Relaxed point defects in LaLuSe3 (P21/m)

Each is one defect in a periodic cell, named by the atoms that it adds and removes. Nearby atoms may have rearranged, and its site needn't be the most stable one. Unless it was free, the lattice is the bulk crystal's, which may come from another functional.

Se in place of one La atom (La15Lu16Se49, charge -1), loosely relaxed in r2SCAN+rVV10:
80
Lattice="1.0505 10.0941 -6.7658 1.0505 -10.0941 -6.7658 -15.6013 0 -0.0017" pbc="T T T"
Lu -1.839 -0.091 -12.988
Se -7.216 -0.644 -12.599
Se -11.24 -0.583 -11.959
Se -2.004 2.494 -11.773
Se 0.368 -0.635 -11.409
Se -3.611 -0.958 -11.082
Se -5.746 2.576 -11.069
La -9.05 -2.453 -10.914
La -10.902 2.522 -10.577
La -13.06 -2.535 -10.243
Lu -6.203 -5.024 -10.132
Lu -5.984 -0.007 -10.117
Lu -6.078 5.122 -10.061
Se -3.608 2.355 -10.007
La 0.503 2.533 -9.932
La -1.528 -2.582 -9.668
Se -8.771 0.646 -9.373
Se -8.788 4.405 -9.366
Se -8.821 -5.705 -9.347
Se -6.647 -2.505 -9.243
Se -12.798 -5.689 -8.871
Se -12.843 0.613 -8.918
Se -12.848 4.448 -8.909
Se -10.702 -2.543 -8.419
Se -1.181 0.557 -8.36
Se -1.157 4.499 -8.354
Se -10.695 7.593 -8.436
Se -1.207 -5.713 -8.267
Se 0.868 -2.561 -7.811
Se 0.873 7.613 -7.817
Se -5.166 -5.71 -7.673
Se -5.27 0.604 -7.573
Se -5.309 4.496 -7.547
Lu -10.627 -0.031 -7.388
Lu -10.638 5.087 -7.374
La -7.497 -7.581 -7.322
Lu -10.582 -5.04 -7.313
Se -3.131 -2.498 -7.2
La -7.54 2.533 -7.193
Se -3.139 7.518 -7.239
Lu 1.022 -0.015 -6.782
Lu 1.018 5.073 -6.769
Lu -14.54 -10.066 -6.748
Lu -14.548 -5.073 -6.742
La -5.988 -2.399 -6.354
Se -10.41 2.525 -6.411
La -6.002 7.385 -6.363
Se -10.264 -7.575 -6.25
Lu -2.879 0.082 -6.264
Lu -2.876 4.946 -6.284
Lu -2.903 -4.99 -6.184
Se -8.283 -4.381 -5.814
Se -8.383 -0.63 -5.825
Se -8.418 5.686 -5.791
Se -14.316 2.524 -5.724
Se -14.407 -7.571 -5.61
Se -12.297 -4.461 -5.19
Se -12.3 -0.618 -5.209
Se -12.291 5.679 -5.196
Se -2.739 2.515 -5.096
Se -0.683 -4.434 -4.628
Se -0.675 -0.604 -4.616
Se -0.682 5.647 -4.602
Se -4.683 -4.207 -4.256
Se -6.906 2.539 -4.268
La -10.122 -2.548 -4.183
Se -4.637 -0.574 -4.144
Se -4.629 5.572 -4.121
La -11.932 2.53 -3.887
La -14.11 -2.502 -3.478
Lu -7.244 0.005 -3.394
La -0.414 2.527 -3.303
La -2.575 -2.508 -2.914
La -4.428 2.528 -2.671
Se -9.872 0.662 -2.604
Se -7.753 -2.482 -2.467
Se -13.845 0.656 -2.115
Se -2.245 0.659 -1.521
Se -6.207 0.67 -0.925
Lu -11.629 -0.012 -0.56

Se in place of one La atom (La15Lu16Se49, charge -3), loosely relaxed in r2SCAN+rVV10:
80
Lattice="1.0505 10.0941 -6.7658 1.0505 -10.0941 -6.7658 -15.6013 0 -0.0017" pbc="T T T"
Lu -13.463 0.018 -13.517
Lu -1.812 0.013 -12.905
Se -7.272 -0.74 -12.601
Se -11.213 -0.597 -11.951
Se -6.647 2.521 -11.488
Se 0.416 -0.626 -11.389
Se -3.604 -0.837 -11.004
La -9.026 -2.512 -10.896
La -10.874 2.518 -10.586
La -13.051 -2.544 -10.258
Lu -6.128 -4.968 -10.152
Lu -6.053 0.156 -10.117
Se -4.673 2.523 -10.11
La 0.42 2.519 -10.084
Lu -6.056 4.888 -10.116
La -1.516 -2.53 -9.649
Se -8.836 -5.625 -9.423
Se -6.606 -2.468 -9.272
Se -8.793 0.647 -9.298
Se -8.795 4.386 -9.298
Se -12.787 -5.678 -8.88
Se -12.819 0.642 -8.909
Se -12.828 4.404 -8.908
Se -10.716 -2.518 -8.423
Se -1.177 4.469 -8.354
Se -10.718 7.554 -8.42
Se -1.15 -5.638 -8.334
Se -1.17 0.574 -8.344
Se 0.909 -2.552 -7.81
Se 0.906 7.593 -7.806
Se -5.164 -5.66 -7.658
La -7.46 -7.574 -7.613
Se -5.35 0.414 -7.437
Se -5.343 4.626 -7.435
Lu -10.553 -5 -7.322
Lu -10.626 -0.018 -7.346
Lu -10.63 5.05 -7.346
Se -3.076 -2.517 -7.171
Se -3.075 7.56 -7.164
La -7.456 2.526 -7.118
Lu -14.524 -5.07 -6.75
Lu 1.021 0.002 -6.801
Lu 1.013 5.037 -6.799
Se -10.262 -7.579 -6.373
La -5.957 -2.435 -6.352
Lu -2.883 0.077 -6.275
Se -10.344 2.517 -6.319
Lu -2.876 4.963 -6.276
La -5.957 7.473 -6.345
Lu -2.854 -5.057 -6.142
Se -8.318 -4.31 -5.829
Se -8.372 -0.636 -5.797
Se -8.373 5.677 -5.804
Se -14.307 -7.574 -5.654
Se -14.303 2.518 -5.694
Se -2.778 -7.57 -5.264
Se -12.269 -4.46 -5.187
Se -12.305 -0.634 -5.2
Se -12.306 5.666 -5.201
Se -2.791 2.518 -5.047
Se -0.631 -4.425 -4.614
Se -0.656 -0.608 -4.626
Se -0.654 5.647 -4.617
Se -4.654 -4.214 -4.248
La -10.082 -2.545 -4.13
Se -4.588 -0.591 -4.092
Se -6.914 2.519 -4.128
Se -4.589 5.63 -4.091
La -11.945 2.519 -3.856
La -14.103 -2.505 -3.487
Lu -7.173 -0.091 -3.379
La -0.424 2.521 -3.295
La -2.568 -2.52 -2.882
Se -9.886 0.565 -2.661
Se -7.675 -2.586 -2.494
La -4.392 2.52 -2.521
Se -13.835 0.635 -2.117
Se -2.195 0.593 -1.556
Se -6.217 0.614 -0.888
Lu -11.606 -0.059 -0.563

Se in place of one La atom (La15Lu16Se49, charge -5), loosely relaxed in r2SCAN+rVV10:
80
Lattice="1.0505 10.0941 -6.7658 1.0505 -10.0941 -6.7658 -15.6013 0 -0.0017" pbc="T T T"
Lu -1.779 -0.017 -12.98
Se -7.237 -0.495 -12.542
Se -11.236 -0.593 -11.974
Se 0.436 -0.652 -11.443
Se -5.849 2.579 -11.265
Se -3.503 -0.753 -10.976
La -8.994 -2.34 -10.846
La -10.896 2.513 -10.585
La -13.062 -2.606 -10.313
La 0.402 2.494 -10.11
Lu -6.042 4.959 -10.119
Lu -5.801 0.276 -9.953
La -1.517 -2.629 -9.712
Se -8.797 -5.666 -9.364
Se -6.492 -2.457 -9.378
Se -8.818 4.412 -9.372
Se -8.768 0.663 -9.341
Se -12.79 -5.672 -8.919
Se -12.803 0.643 -8.917
Se -12.809 4.404 -8.918
Se -1.165 -5.641 -8.374
Se -10.734 -2.519 -8.437
Se -1.045 0.493 -8.408
Se -1.064 4.511 -8.427
Se -10.756 7.579 -8.405
Se -4.084 2.375 -8.344
Se 0.914 -2.575 -7.857
Se 0.901 7.603 -7.831
Se -5.172 -5.657 -7.71
Lu -10.593 -5.021 -7.361
Se -5.713 4.984 -7.438
Lu -10.604 -0.009 -7.347
Se -5.804 0.031 -7.258
La -7.277 2.549 -7.264
Lu -10.614 5.061 -7.346
La -7.525 -7.561 -7.245
Se -3.091 -2.463 -7.195
Se -3.086 7.478 -7.175
Lu 1.053 -5.072 -6.778
Lu 1.026 -0.026 -6.784
Lu 1.021 5.045 -6.792
Lu -3.158 4.612 -6.661
Lu -3.168 0.351 -6.619
Se -10.426 -7.562 -6.386
La -6.014 -2.678 -6.374
Se -10.223 2.527 -6.328
La -6.004 7.675 -6.306
Lu -2.845 -5.04 -6.189
Se -8.355 -4.481 -5.815
Se -8.477 5.87 -5.772
Se -14.33 -7.576 -5.685
Se -8.519 -0.845 -5.745
Se -14.25 2.512 -5.718
Se -2.814 -7.578 -5.317
Se -12.319 -4.453 -5.226
Se -12.278 -0.633 -5.199
Se -12.263 5.68 -5.202
Se -2.72 2.503 -4.974
Se -0.63 -4.407 -4.662
Se -0.667 -0.595 -4.672
Se -0.668 5.607 -4.681
Se -6.85 2.53 -4.296
Se -4.616 -4.31 -4.197
Se -4.605 -0.587 -4.173
Se -4.605 5.585 -4.225
La -10.131 -2.655 -4.088
La -11.878 2.534 -3.881
La -14.133 -2.444 -3.523
Lu -7.214 -0.047 -3.458
Lu -7.213 5.103 -3.45
La -0.37 2.511 -3.315
La -2.581 -2.451 -2.927
Se -9.856 0.661 -2.596
La -4.412 2.507 -2.557
Se -7.705 -2.511 -2.514
Se -13.815 0.635 -2.144
Se -2.188 0.582 -1.605
Se -6.225 0.62 -0.938
Lu -11.592 -0.021 -0.566
Lu -15.554 0.02 -0.02

Se in place of one La atom (La15Lu16Se49, charge -2, atomic moments summing to 0.6 μB), relaxed in r2SCAN+rVV10:
80
Lattice="1.0505 10.0941 -6.7658 1.0505 -10.0941 -6.7658 -15.6013 0 -0.0017" pbc="T T T"
Lu -13.478 0.027 -13.513
Lu -1.803 -0.03 -12.959
Se -7.198 -0.653 -12.609
Se -11.236 -0.596 -11.954
Se 0.397 -0.64 -11.403
Se -3.551 -0.934 -11.051
Se -6.619 2.527 -10.998
La -9.023 -2.429 -10.887
La -10.915 2.518 -10.545
Se -4.256 2.52 -10.501
La -13.048 -2.543 -10.24
Lu -6.182 -5.032 -10.117
Lu -5.91 0.044 -10.142
Lu -5.92 5.011 -10.127
La 0.449 2.523 -9.985
La -1.495 -2.591 -9.659
Se -8.799 -5.711 -9.331
Se -6.589 -2.488 -9.276
Se -8.833 0.584 -9.327
Se -8.831 4.456 -9.327
Se -12.784 -5.683 -8.878
Se -12.838 0.614 -8.898
Se -12.837 4.433 -8.898
Se -10.703 -2.542 -8.413
Se -10.708 7.586 -8.41
Se -1.162 -5.682 -8.31
Se -1.151 0.545 -8.348
Se -1.15 4.497 -8.346
Se 0.898 -2.562 -7.799
Se 0.897 7.606 -7.802
Se -5.157 -5.713 -7.657
Se -5.304 0.549 -7.544
Se -5.3 4.489 -7.537
La -7.502 -7.576 -7.262
Lu -10.565 -5.025 -7.311
Lu -10.647 -0.044 -7.334
Lu -10.641 5.085 -7.334
Se -3.1 -2.498 -7.208
La -7.537 2.522 -7.215
Se -3.106 7.539 -7.212
Lu 1.035 -0.017 -6.776
Lu 1.044 5.063 -6.774
Lu -14.523 -5.077 -6.744
La -5.966 -2.368 -6.373
Se -10.393 2.521 -6.371
La -5.969 7.403 -6.361
Se -10.35 -7.573 -6.297
Lu -2.87 0.095 -6.294
Lu -2.866 4.95 -6.289
Lu -2.852 -5.027 -6.186
Se -8.251 -4.388 -5.833
Se -8.395 -0.655 -5.781
Se -8.398 5.7 -5.775
Se -14.289 2.521 -5.71
Se -14.374 -7.574 -5.617
Se -12.278 -4.456 -5.182
Se -12.288 -0.64 -5.168
Se -12.28 5.682 -5.165
Se -2.902 -7.576 -5.135
Se -2.729 2.521 -5.085
Se -0.65 -4.419 -4.633
Se -0.664 -0.601 -4.625
Se -0.657 5.64 -4.62
Se -4.607 -4.121 -4.284
Se -6.878 2.526 -4.277
La -10.076 -2.604 -4.117
Se -4.616 -0.543 -4.129
Se -4.615 5.582 -4.126
La -11.924 2.525 -3.854
La -14.099 -2.508 -3.478
Lu -7.227 -0.015 -3.364
La -0.395 2.524 -3.302
La -2.549 -2.464 -2.896
Se -9.853 0.663 -2.572
La -4.413 2.524 -2.639
Se -7.651 -2.554 -2.495
Se -13.837 0.64 -2.112
Se -2.213 0.636 -1.546
Se -6.207 0.661 -0.899
Lu -11.626 -0.022 -0.553

Se in place of one La atom (La15Lu16Se49, charge -4, atomic moments summing to 0.7 μB), loosely relaxed in r2SCAN+rVV10:
80
Lattice="1.0505 10.0941 -6.7658 1.0505 -10.0941 -6.7658 -15.6013 0 -0.0017" pbc="T T T"
Lu -1.802 0.015 -12.988
Se -7.209 -0.572 -12.56
Se -11.227 -0.59 -11.986
Se 0.426 -0.659 -11.473
Se -3.54 -0.892 -11.109
Se -5.965 2.567 -11.109
La -8.985 -2.366 -10.889
La -10.902 2.511 -10.591
La -13.045 -2.541 -10.291
Lu -6.197 -4.998 -10.148
La 0.398 2.484 -10.109
Lu -6.079 5.015 -10.145
Lu -5.759 0.183 -9.924
La -1.497 -2.573 -9.681
Se -8.804 -5.685 -9.351
Se -8.854 4.477 -9.379
Se -6.56 -2.448 -9.275
Se -8.793 0.671 -9.341
Se -12.812 -5.67 -8.926
Se -12.798 0.631 -8.939
Se -12.847 4.429 -8.933
Se -3.763 1.675 -8.659
Se -10.707 -2.521 -8.454
Se -1.174 -5.631 -8.367
Se -0.937 0.412 -8.437
Se -1.137 4.47 -8.375
Se 0.882 7.604 -7.857
Se 0.938 -2.577 -7.83
Se -5.18 -5.671 -7.687
Se -5.374 4.636 -7.546
Lu -10.6 -5.02 -7.364
Lu -10.617 -0.021 -7.372
Lu -10.674 5.115 -7.366
Se -3.14 -2.485 -7.226
La -7.569 2.661 -7.229
Se -3.095 7.546 -7.24
La -7.515 -7.56 -7.138
Se -5.757 0.384 -7.149
Lu 1.045 -5.079 -6.774
Lu -14.513 -0.024 -6.775
Lu 1.02 5.056 -6.815
Lu -2.99 0.201 -6.514
Se -10.431 -7.555 -6.38
Se -10.401 2.553 -6.375
La -5.979 7.498 -6.385
La -6.002 -2.504 -6.316
Lu -2.902 4.93 -6.348
Lu -2.874 -5.065 -6.18
Se -8.333 -4.414 -5.85
Se -8.501 -0.758 -5.759
Se -8.423 5.757 -5.808
Se -14.34 -7.58 -5.679
Se -14.275 2.527 -5.721
Se -2.854 -7.578 -5.258
Se -12.315 -4.441 -5.229
Se -12.26 -0.624 -5.185
Se -12.285 5.707 -5.201
Se -2.773 2.524 -5.06
Se -0.656 -4.402 -4.66
Se -0.692 -0.58 -4.704
Se -0.677 5.646 -4.664
Se -6.87 2.563 -4.292
Se -4.647 -4.283 -4.226
Se -4.626 5.62 -4.156
La -10.133 -2.614 -4.119
Se -4.611 -0.587 -4.148
La -11.914 2.541 -3.845
La -14.136 -2.454 -3.534
Lu -7.235 0.009 -3.426
La -0.422 2.512 -3.34
La -2.583 -2.466 -2.958
Se -9.85 0.688 -2.585
La -4.425 2.535 -2.593
Se -7.703 -2.506 -2.521
Se -13.832 0.642 -2.154
Se -11.806 -2.484 -1.665
Se -2.195 0.607 -1.614
Se -6.225 0.655 -0.947
Lu -11.582 -0.008 -0.562
Lu -15.564 0.021 -0.035

Se in place of one Lu atom (La16Lu15Se49, charge +1), relaxed in r2SCAN+rVV10:
80
Lattice="1.0505 10.0941 -6.7658 1.0505 -10.0941 -6.7658 -15.6013 0 -0.0017" pbc="T T T"
Lu 2.078 -0.008 -13.502
Lu -1.819 0.02 -12.927
Se -7.266 -0.605 -12.668
Se -11.203 -0.515 -12.004
Se 0.383 -0.628 -11.375
Se -5.748 2.527 -11.081
La -9.056 -2.484 -11.012
Se -3.628 -0.662 -10.924
La -10.89 2.509 -10.638
La -13.064 -2.539 -10.235
Lu -6.228 0.021 -10.153
Lu -6.233 -5.029 -10.138
La 0.618 2.53 -10.075
Lu -6.22 5.028 -10.147
La -1.57 -2.531 -9.652
Se -8.824 -5.722 -9.384
Se -8.835 4.405 -9.363
Se -6.7 -2.506 -9.256
Se -8.8 0.692 -9.338
La -3.375 2.517 -9.345
Se -12.841 -5.679 -8.919
Se -12.806 0.605 -8.942
Se -12.813 4.451 -8.912
Se -10.675 -2.521 -8.479
Se -10.674 7.639 -8.392
Se -1.221 -5.641 -8.337
Se -1.186 0.612 -8.319
Se -1.204 4.443 -8.333
Se 0.841 -2.525 -7.825
Se 0.846 7.572 -7.813
Se -5.18 -5.673 -7.661
Se -5.174 0.642 -7.661
Se -5.172 4.393 -7.668
Lu -10.618 -5.02 -7.411
Lu -10.608 -0.029 -7.367
Lu -10.616 5.075 -7.351
La -7.515 -7.577 -7.194
Se -3.129 7.574 -7.167
Se -3.098 -2.517 -7.128
La -7.51 2.541 -7.146
Lu 1.031 -5.047 -6.769
Lu -14.528 -0.004 -6.769
Lu 1.046 5.051 -6.772
Se -10.41 -7.654 -6.451
La -5.97 -2.542 -6.371
Se -10.38 2.526 -6.371
La -5.978 7.577 -6.328
Lu -2.876 -5.075 -6.153
Lu -2.856 0.029 -6.16
Lu -2.88 5.034 -6.174
Se -8.339 -4.447 -5.866
Se -8.312 5.687 -5.859
Se -8.331 -0.661 -5.814
Se -14.333 -7.57 -5.734
Se -14.343 2.525 -5.713
Se -12.283 -4.473 -5.234
Se -12.287 -0.635 -5.222
Se -12.297 5.673 -5.208
Se -2.801 -7.575 -5.088
Se -2.827 2.53 -5.09
Se -0.662 -4.434 -4.611
Se -0.61 -0.568 -4.56
Se -0.673 5.655 -4.616
Se -4.681 -4.375 -4.164
La -10.128 -2.55 -4.194
Se -4.666 -0.668 -4.167
Se -6.929 2.494 -4.205
Se -4.689 5.689 -4.162
La -11.947 2.56 -3.898
La -14.096 -2.562 -3.47
Lu -7.212 -0.069 -3.35
La -0.477 2.589 -3.316
La -2.595 -2.526 -2.882
Se -9.958 0.628 -2.569
La -4.447 2.533 -2.583
Se -7.764 -2.55 -2.446
Se -13.771 0.472 -2.142
Se -2.239 0.63 -1.56
Se -6.212 0.649 -0.892
Se -11.7 0.021 -0.692

Se in place of one Lu atom (La16Lu15Se49, charge -1), relaxed in r2SCAN+rVV10:
80
Lattice="1.0505 10.0941 -6.7658 1.0505 -10.0941 -6.7658 -15.6013 0 -0.0017" pbc="T T T"
Lu -1.79 -0.004 -12.905
Se -7.243 -0.652 -12.611
Se -11.134 -0.571 -11.91
Se 0.277 -0.595 -11.296
Se -5.786 2.502 -11.056
La -9.086 -2.518 -10.925
Se -3.634 -0.671 -10.928
La -10.82 2.412 -10.567
La -13.085 -2.34 -10.413
Lu -6.217 5.029 -10.152
Lu -6.201 -0.025 -10.131
La 0.59 2.426 -10.009
La -1.53 -2.491 -9.669
Se -8.819 -5.709 -9.36
Se -8.812 4.371 -9.362
Se -8.761 0.626 -9.278
La -3.396 2.499 -9.341
Se -6.663 -2.545 -9.224
Se -12.823 -5.734 -8.911
Se -12.818 0.592 -8.889
Se -12.817 4.394 -8.942
Se -10.765 -2.538 -8.457
Se -10.684 7.555 -8.424
Se -1.199 -5.704 -8.335
Se -1.227 0.614 -8.265
Se -1.22 4.409 -8.348
Se 0.884 -2.511 -7.878
Se 0.837 7.621 -7.821
Se -5.185 -5.697 -7.668
Se -5.167 4.397 -7.673
Se -5.18 0.624 -7.647
Lu -10.64 -5.033 -7.37
Lu -10.634 5.063 -7.362
Lu -10.618 -0.071 -7.33
La -7.53 -7.583 -7.187
Se -3.132 -2.539 -7.163
La -7.505 2.536 -7.182
Se -3.146 7.555 -7.171
Lu 1.051 -5.011 -6.831
Lu 1.045 5.127 -6.831
Lu -14.554 -0.021 -6.732
Se -10.38 -7.582 -6.357
Se -10.371 2.506 -6.404
La -5.98 -2.55 -6.333
La -5.972 7.558 -6.329
Lu -2.862 -5.087 -6.18
Lu -2.859 5.03 -6.163
Lu -2.892 -0.009 -6.128
Se -8.331 -4.418 -5.854
Se -8.32 5.676 -5.862
Se -8.335 -0.681 -5.822
Se -14.316 2.543 -5.781
Se -14.263 -7.487 -5.601
Se -12.303 -4.439 -5.222
Se -12.301 -0.622 -5.162
Se -12.299 5.655 -5.217
Se -2.798 -7.585 -5.088
Se -2.851 2.518 -5.124
Se -0.658 -4.472 -4.645
Se -0.665 -0.639 -4.62
Se -0.657 5.649 -4.628
Se -6.859 2.503 -4.291
Se -4.677 -4.418 -4.177
La -10.133 -2.558 -4.161
Se -4.679 5.695 -4.16
Se -4.695 -0.702 -4.143
La -11.934 2.571 -3.912
La -14.146 -2.614 -3.41
La -0.448 2.538 -3.381
Lu -7.281 5.034 -3.388
Lu -7.289 -0.021 -3.349
La -2.555 -2.594 -2.861
Se -9.877 0.668 -2.577
La -4.46 2.542 -2.61
Se -7.742 -2.55 -2.45
Se -13.745 0.524 -2.331
Se -2.432 0.487 -1.718
Se -6.229 0.65 -0.896
Se -0.048 1.064 -0.738
Lu -11.667 -0.051 -0.525

Se in place of one Lu atom (La16Lu15Se49, charge -3), loosely relaxed in r2SCAN+rVV10:
80
Lattice="1.0505 10.0941 -6.7658 1.0505 -10.0941 -6.7658 -15.6013 0 -0.0017" pbc="T T T"
Lu 2.083 0.002 -13.514
Lu -1.819 0 -12.923
Se -7.375 -0.547 -12.73
Se -11.293 -0.619 -11.986
Se -1.622 2.5 -11.85
Se 0.393 -0.657 -11.376
La -8.939 -2.299 -10.886
Se -3.54 -0.651 -10.904
La -10.919 2.513 -10.59
Se -6.642 2.009 -10.533
La -13.047 -2.562 -10.25
Lu -6.202 4.875 -10.195
La 0.581 2.512 -9.99
La -1.574 -2.558 -9.704
Se -6.481 -2.455 -9.434
Se -8.979 0.592 -9.35
Se -8.83 -5.781 -9.319
La -3.548 1.979 -9.334
Se -8.892 4.451 -9.335
Se -12.859 -5.654 -8.907
Se -12.865 0.597 -8.868
Se -12.841 4.411 -8.873
Se -10.704 -2.53 -8.437
Se -10.782 7.535 -8.415
Se -1.215 -5.685 -8.334
Se -1.226 4.383 -8.344
Se -1.142 0.546 -8.242
Se -5.152 -5.696 -7.755
Se 0.839 -2.558 -7.832
Se -5.096 4.174 -7.782
Se 0.831 7.553 -7.781
Se -5.182 0.389 -7.485
Lu -10.633 -5.023 -7.364
Lu -10.663 -0.041 -7.306
La -7.439 2.321 -7.345
Lu -10.618 5.049 -7.285
Se -3.041 -2.548 -7.165
Se -3.228 7.551 -7.171
La -7.652 -7.654 -7.072
Lu 1.019 5.017 -6.752
Lu 1.015 -5.071 -6.749
Lu -14.529 -0.06 -6.712
La -5.975 -2.483 -6.542
Se -10.548 -7.58 -6.428
Se -10.308 2.501 -6.311
Lu -2.923 4.988 -6.254
Lu -2.903 -5.074 -6.158
Lu -2.894 -0.018 -6.083
La -6.095 7.764 -6.13
Se -8.348 -4.441 -5.857
Se -8.367 -0.725 -5.821
Se -8.363 5.773 -5.849
Se -14.364 -7.58 -5.667
Se -14.33 2.491 -5.692
Se -12.324 -4.443 -5.206
Se -12.298 5.658 -5.168
Se -12.307 -0.667 -5.144
Se -2.764 2.513 -5.091
Se -5.853 -7.054 -4.897
Se -0.677 -4.448 -4.6
Se -0.659 -0.654 -4.574
Se -0.7 5.633 -4.634
Se -4.671 -4.112 -4.269
Se -6.865 2.48 -4.347
Se -4.69 5.651 -4.233
La -10.093 -2.611 -4.063
Se -4.652 -0.605 -4.046
La -11.942 2.511 -3.851
La -14.141 -2.566 -3.458
Lu -7.327 5.05 -3.399
Lu -7.285 -0.069 -3.346
La -0.454 2.531 -3.279
La -2.621 -2.514 -2.847
Se -9.907 0.614 -2.65
La -4.472 2.485 -2.648
Se -7.694 -2.624 -2.386
Se -13.929 0.62 -2.153
Se -2.248 0.605 -1.553
Se -6.26 0.644 -0.881
Lu -11.704 -0.053 -0.629

Se in place of one Lu atom (La16Lu15Se49, charge -2, atomic moments summing to 0.7 μB), loosely relaxed in r2SCAN+rVV10:
80
Lattice="1.0505 10.0941 -6.7658 1.0505 -10.0941 -6.7658 -15.6013 0 -0.0017" pbc="T T T"
Lu 2.077 -0.001 -13.52
Lu -1.818 -0.002 -12.926
Se -7.363 -0.478 -12.679
Se -11.292 -0.619 -11.995
Se 0.391 -0.65 -11.377
La -8.954 -2.314 -10.894
Se -3.527 -0.608 -10.88
Se -6.693 2.066 -10.602
La -10.929 2.494 -10.612
La -13.05 -2.562 -10.251
Lu -6.223 4.978 -10.137
La 0.585 2.511 -9.999
La -1.567 -2.546 -9.707
Se -6.447 -2.431 -9.515
Se -8.974 0.579 -9.369
Se -8.825 -5.75 -9.329
La -3.493 2.014 -9.266
Se -8.869 4.402 -9.338
Se -12.863 -5.652 -8.911
Se -12.865 0.596 -8.869
Se -12.839 4.406 -8.874
Se -10.699 -2.523 -8.437
Se -10.743 7.527 -8.41
Se -1.208 -5.687 -8.332
Se -1.239 4.384 -8.349
Se -1.139 0.539 -8.231
Se -5.162 -5.66 -7.76
Se 0.84 -2.561 -7.832
Se -5.119 4.156 -7.773
Se 0.837 7.545 -7.773
Se -5.171 0.382 -7.519
Lu -10.64 -5.017 -7.369
Lu -10.666 -0.034 -7.312
La -7.445 2.271 -7.324
Lu -10.62 5.031 -7.283
Se -3.049 -2.559 -7.172
Se -3.248 7.542 -7.162
La -7.653 -7.602 -7.091
Lu 1.028 -5.069 -6.746
Lu -14.531 -0.065 -6.708
Lu 1.022 5.009 -6.747
La -5.996 -2.501 -6.633
Se -10.555 -7.574 -6.453
Se -10.299 2.496 -6.297
Lu -2.875 -5.073 -6.183
Lu -2.927 4.977 -6.238
Lu -2.896 -0.051 -6.069
La -6.095 7.786 -6.05
Se -8.365 5.786 -5.87
Se -8.344 -4.441 -5.846
Se -8.354 -0.724 -5.829
Se -14.375 -7.584 -5.678
Se -14.33 2.486 -5.691
Se -12.316 -4.444 -5.2
Se -12.297 5.651 -5.174
Se -2.701 -7.582 -5.084
Se -12.301 -0.659 -5.145
Se -2.79 2.485 -5.086
Se -5.837 -7.055 -4.849
Se -0.677 -4.453 -4.592
Se -0.659 -0.674 -4.565
Se -0.704 5.626 -4.635
Se -4.733 -4.166 -4.294
Se -6.832 2.477 -4.348
Se -4.675 5.645 -4.22
La -10.103 -2.583 -4.089
Se -4.673 -0.748 -4.074
La -11.941 2.515 -3.843
La -14.124 -2.567 -3.443
Lu -7.328 5.051 -3.428
Lu -7.274 -0.063 -3.348
La -0.455 2.513 -3.285
La -2.602 -2.563 -2.812
Se -9.89 0.63 -2.64
La -4.467 2.514 -2.62
Se -7.739 -2.589 -2.334
Se -13.926 0.607 -2.156
Se -2.262 0.587 -1.568
Se -6.255 0.675 -0.875
Lu -11.699 -0.048 -0.634

La in place of one Se atom (La17Lu16Se47, charge +1), relaxed in r2SCAN+rVV10:
80
Lattice="1.0505 10.0941 -6.7658 1.0505 -10.0941 -6.7658 -15.6013 0 -0.0017" pbc="T T T"
Lu -1.743 0.028 -12.988
Se -7.171 -0.365 -12.558
Se -11.249 -0.567 -11.977
Se -1.723 2.52 -11.782
Se 0.375 -0.594 -11.378
La -9.075 -2.423 -10.935
Se -3.717 -0.37 -10.949
La -10.922 2.518 -10.686
La -13.061 -2.51 -10.204
La 0.593 2.515 -9.952
Lu -6.29 0.091 -9.944
Lu -6.289 4.961 -9.939
Se -8.93 -5.51 -9.574
La -1.549 -2.408 -9.63
Se -8.885 0.674 -9.339
Se -8.885 4.369 -9.337
Se -6.669 -2.483 -9.218
La -3.405 2.516 -9.001
Se -12.836 -5.669 -8.914
Se -12.841 0.604 -8.884
Se -12.846 4.438 -8.887
Se -10.678 -2.516 -8.407
Se -10.688 7.555 -8.406
Se -1.2 -5.675 -8.349
Se -1.201 0.543 -8.255
Se -1.206 4.495 -8.257
La -7.722 -7.568 -7.944
Se 0.813 -2.549 -7.804
Se 0.809 7.59 -7.801
Se -5.177 -5.689 -7.734
Se -5.222 0.576 -7.475
Se -5.221 4.463 -7.475
Lu -10.634 -5.025 -7.372
Lu -10.667 -0.018 -7.316
Lu -10.669 5.058 -7.314
La -7.513 2.521 -7.2
Se -3.163 7.604 -7.15
Se -3.159 -2.56 -7.145
Lu -14.541 -10.07 -6.778
Lu -14.536 -5.075 -6.774
Lu 1.038 -0.044 -6.719
Lu 1.039 5.081 -6.725
Se -10.307 -7.577 -6.449
La -6.008 -2.655 -6.315
Se -10.352 2.519 -6.317
La -6.007 7.682 -6.304
Lu -2.794 -5.079 -6.217
Lu -2.87 -0.043 -6.093
Lu -2.869 5.084 -6.093
Se -8.343 -0.786 -5.876
Se -8.351 5.825 -5.873
Se -8.224 -4.697 -5.787
Se -14.374 2.519 -5.752
Se -14.392 -7.575 -5.674
La -5.661 -7.565 -5.387
Se -12.292 -4.484 -5.204
Se -12.328 -0.683 -5.195
Se -12.327 5.72 -5.194
Se -2.834 2.52 -5.135
Se -0.67 -4.464 -4.611
Se -0.681 -0.666 -4.563
Se -0.677 5.704 -4.562
Se -4.765 -4.683 -4.176
La -10.122 -2.617 -4.162
Se -6.978 2.522 -4.188
Se -4.681 -0.81 -4.118
Se -4.678 5.84 -4.112
La -12.023 2.521 -3.91
Lu -7.249 -0.101 -3.463
Lu -7.256 5.144 -3.464
La -14.117 -2.541 -3.441
La -0.45 2.524 -3.319
La -2.596 -2.645 -2.87
Se -9.977 0.461 -2.806
La -4.421 2.53 -2.644
Se -7.726 -2.564 -2.437
Se -13.883 0.622 -2.147
Se -2.252 0.633 -1.586
Se -6.221 0.651 -0.97
Lu -11.68 -0.032 -0.613
